Relaxed surfaces of CuSbSe (Pmn21)

Miller indices refer to the conventional cell with roughly a = 3.9 Å, b = 5.2 Å, c = 6.4 Å. A slab's termination, or an adsorbate's site, needn't be the most stable one. Unless it was free, the lattice is the bulk crystal's, which may come from another functional.

A (110) slab (6 Cu, 6 Sb and 6 Se atoms), relaxed in RPBE:
18
Lattice="6.463 0 0 0 6.62 0 0 0 21.9301" pbc="T T F"
Se 4.072 2.293 7.049
Sb 5.599 5.837 7.474
Cu 6.453 1.747 7.703
Cu 3.292 4.508 8.094
Sb 2.548 0.535 8.307
Se 0.842 3.934 8.387
Sb 5.508 0.971 10.076
Se 4.017 4.38 10.509
Cu 6.391 3.707 10.91
Cu 3.159 0.169 11.02
Se 0.786 6.116 11.421
Sb 2.276 2.905 11.854
Se 4.074 6.562 13.544
Sb 5.779 3.34 13.624
Cu 0.061 5.987 13.836
Cu 3.222 2.129 14.228
Sb 2.368 4.659 14.456
Se 0.841 1.582 14.881

A (110) slab with O added as an adsorbate (6 Cu, 1 O, 6 Sb and 6 Se atoms), relaxed in RPBE with the first 10 atoms held:
19
Lattice="6.463 0 0 0 6.62 0 0 0 21.9301" pbc="T T F"
Se 4.072 2.293 5.799
Sb 5.599 5.837 6.224
Cu 6.453 1.747 6.453
Cu 3.292 4.508 6.844
Sb 2.548 0.535 7.057
Se 0.842 3.934 7.137
Sb 5.508 0.971 8.826
Se 4.017 4.38 9.259
Cu 6.391 3.707 9.66
Cu 3.159 0.169 9.77
Se 0.733 6.135 10.223
Sb 2.287 2.786 10.525
Se 3.888 6.517 12.224
Sb 5.888 3.402 12.434
Cu 6.403 0.088 12.475
Cu 2.285 1.263 13.191
Sb 2.73 4.181 13.183
O 0.686 4.815 13.187
Se 0.281 1.681 14.245

A (110) slab with O added as an adsorbate (6 Cu, 1 O, 6 Sb and 6 Se atoms), relaxed in RPBE with the first 10 atoms held:
19
Lattice="6.463 0 0 0 6.62 0 0 0 21.9301" pbc="T T F"
Se 4.072 2.293 5.799
Sb 5.599 5.837 6.224
Cu 6.453 1.747 6.453
Cu 3.292 4.508 6.844
Sb 2.548 0.535 7.057
Se 0.842 3.934 7.137
Sb 5.508 0.971 8.826
Se 4.017 4.38 9.259
Cu 6.391 3.707 9.66
Cu 3.159 0.169 9.77
Sb 2.332 2.612 10.322
Se 0.741 6.185 10.279
Sb 5.644 3.238 12.209
Cu 3.506 1.641 12.488
Se 3.398 5.835 12.713
Cu 5.477 5.479 13.586
Se 1.39 2.363 13.683
Sb 2.083 4.679 14.84
O 0.399 5.605 14.8

A (110) slab (6 Cu, 6 Sb and 6 Se atoms), relaxed in RPBE with the first 10 atoms held:
18
Lattice="6.463 0 0 0 6.62 0 0 0 21.9301" pbc="T T F"
Se 4.072 2.293 5.799
Sb 5.599 5.837 6.224
Cu 6.453 1.747 6.453
Cu 3.292 4.508 6.844
Sb 2.548 0.535 7.057
Se 0.842 3.934 7.137
Sb 5.508 0.971 8.826
Se 4.017 4.38 9.259
Cu 6.391 3.707 9.66
Cu 3.159 0.169 9.77
Se 0.748 6.171 10.26
Sb 2.34 2.751 10.528
Se 3.826 6.444 12.239
Cu 6.275 0.207 12.429
Sb 6.43 3.948 12.462
Sb 2.793 4.019 13.162
Cu 2.23 1.128 13.282
Se 0.23 1.82 14.157

A (110) slab with N added as an adsorbate (6 Cu, 1 N, 6 Sb and 6 Se atoms), relaxed in RPBE with the first 10 atoms held:
19
Lattice="6.463 0 0 0 6.62 0 0 0 21.9301" pbc="T T F"
Se 4.072 2.293 5.799
Sb 5.599 5.837 6.224
Cu 6.453 1.747 6.453
Cu 3.292 4.508 6.844
Sb 2.548 0.535 7.057
Se 0.842 3.934 7.137
Sb 5.508 0.971 8.826
Se 4.017 4.38 9.259
Cu 6.391 3.707 9.66
Cu 3.159 0.169 9.77
Se 0.799 6.11 10.174
Sb 2.28 2.685 10.328
Se 4.012 0.287 12.219
Cu 6.449 6.606 12.415
Sb 6.143 3.854 12.574
Cu 2.916 2.399 13.008
N 4.319 3.632 13.514
Se 0.767 1.763 13.828
Sb 2.971 5.089 13.835

A (110) slab (6 Cu, 6 Sb and 6 Se atoms), relaxed in RPBE with the first 10 atoms held:
18
Lattice="6.463 0 0 0 6.62 0 0 0 21.9301" pbc="T T F"
Se 4.072 2.293 5.799
Sb 5.599 5.837 6.224
Cu 6.453 1.747 6.453
Cu 3.292 4.508 6.844
Sb 2.548 0.535 7.057
Se 0.842 3.934 7.137
Sb 5.508 0.971 8.826
Se 4.017 4.38 9.259
Cu 6.391 3.707 9.66
Cu 3.159 0.169 9.77
Se 0.785 6.115 10.172
Sb 2.276 2.9 10.593
Se 4.064 6.547 12.293
Sb 5.768 3.323 12.368
Cu 0.046 5.975 12.577
Cu 3.203 2.103 12.969
Sb 2.356 4.636 13.193
Se 0.83 1.567 13.628

A (110) slab with OH added as an adsorbate (6 Cu, 1 H, 1 O, 6 Sb and 6 Se atoms), relaxed in RPBE with the first 9 atoms held:
20
Lattice="6.463 0 0 0 6.62 0 0 0 21.9301" pbc="T T F"
Se 4.072 2.293 5.799
Sb 5.599 5.837 6.224
Cu 6.453 1.747 6.453
Cu 3.292 4.508 6.844
Sb 2.548 0.535 7.057
Se 0.842 3.934 7.137
Sb 5.508 0.971 8.826
Se 4.017 4.38 9.259
Cu 6.391 3.707 9.66
Cu 3.167 0.134 9.795
Se 0.776 6.108 10.216
Sb 2.277 2.661 10.317
Sb 5.662 3.552 12.328
Se 4.069 0.213 12.377
Cu 0.036 6.202 12.664
Cu 3.102 2.513 12.848
Sb 2.34 5.031 13.44
Se 0.802 1.829 13.582
O 2.651 5.316 15.406
H 2.15 6.089 15.724

A (110) slab with OH added as an adsorbate (6 Cu, 1 H, 1 O, 6 Sb and 6 Se atoms), relaxed in RPBE with the first 9 atoms held:
20
Lattice="6.463 0 0 0 6.62 0 0 0 21.9301" pbc="T T F"
Se 4.072 2.293 5.799
Sb 5.599 5.837 6.224
Cu 6.453 1.747 6.453
Cu 3.292 4.508 6.844
Sb 2.548 0.535 7.057
Se 0.842 3.934 7.137
Sb 5.508 0.971 8.826
Se 4.017 4.38 9.259
Cu 6.391 3.707 9.66
Cu 3.142 0.173 9.828
Se 0.728 6.054 10.241
Sb 2.246 2.884 10.571
Se 3.968 6.501 12.324
Cu 6.412 5.946 12.646
Cu 3.057 2.014 13.101
Sb 2.242 4.563 13.141
Sb 5.499 3.309 13.508
Se 0.793 1.369 13.914
O 5.237 3.739 15.457
H 5.972 3.36 15.973

A (110) slab with O2H added as an adsorbate (6 Cu, 1 H, 2 O, 6 Sb and 6 Se atoms), relaxed in RPBE with the first 9 atoms held:
21
Lattice="6.463 0 0 0 6.62 0 0 0 21.9301" pbc="T T F"
Se 4.072 2.293 5.799
Sb 5.599 5.837 6.224
Cu 6.453 1.747 6.453
Cu 3.292 4.508 6.844
Sb 2.548 0.535 7.057
Se 0.842 3.934 7.137
Sb 5.508 0.971 8.826
Se 4.017 4.38 9.259
Cu 6.391 3.707 9.66
Cu 3.163 0.135 9.787
Se 0.777 6.109 10.218
Sb 2.276 2.663 10.327
Sb 5.669 3.541 12.324
Se 4.077 0.207 12.402
Cu 0.043 6.193 12.675
Cu 3.104 2.503 12.852
Sb 2.335 5.025 13.426
Se 0.801 1.831 13.579
O 2.431 5.441 15.439
O 3.695 4.896 15.982
H 4.133 5.728 16.25

A (110) slab with O2H added as an adsorbate (6 Cu, 1 H, 2 O, 6 Sb and 6 Se atoms), relaxed in RPBE with the first 9 atoms held:
21
Lattice="6.463 0 0 0 6.62 0 0 0 21.9301" pbc="T T F"
Se 4.072 2.293 5.799
Sb 5.599 5.837 6.224
Cu 6.453 1.747 6.453
Cu 3.292 4.508 6.844
Sb 2.548 0.535 7.057
Se 0.842 3.934 7.137
Sb 5.508 0.971 8.826
Se 4.017 4.38 9.259
Cu 6.391 3.707 9.66
Cu 3.092 0.162 9.809
Se 0.662 6.101 10.324
Sb 2.311 2.767 10.464
Se 3.705 6.437 12.27
Cu 6.171 0.101 12.497
Sb 5.737 3.061 12.478
Sb 2.999 3.818 13.148
Cu 2.075 1.046 13.371
O 0.091 4.776 13.488
Se 0.105 1.539 14.472
O 6.068 4.778 14.896
H 5.901 5.745 14.996

A (110) slab with O2H added as an adsorbate (6 Cu, 1 H, 2 O, 6 Sb and 6 Se atoms), relaxed in RPBE with the first 9 atoms held:
21
Lattice="6.463 0 0 0 6.62 0 0 0 21.9301" pbc="T T F"
Se 4.072 2.293 5.799
Sb 5.599 5.837 6.224
Cu 6.453 1.747 6.453
Cu 3.292 4.508 6.844
Sb 2.548 0.535 7.057
Se 0.842 3.934 7.137
Sb 5.508 0.971 8.826
Se 4.017 4.38 9.259
Cu 6.391 3.707 9.66
Cu 3.147 0.181 9.827
Se 0.739 6.054 10.227
Sb 2.244 2.899 10.592
Se 3.978 6.533 12.308
Cu 6.426 5.985 12.625
Cu 3.11 2.049 13.128
Sb 2.265 4.596 13.151
Sb 5.541 3.374 13.394
Se 0.804 1.409 13.864
O 5.471 4.048 15.341
O 4.698 3.061 16.127
H 5.426 2.577 16.565
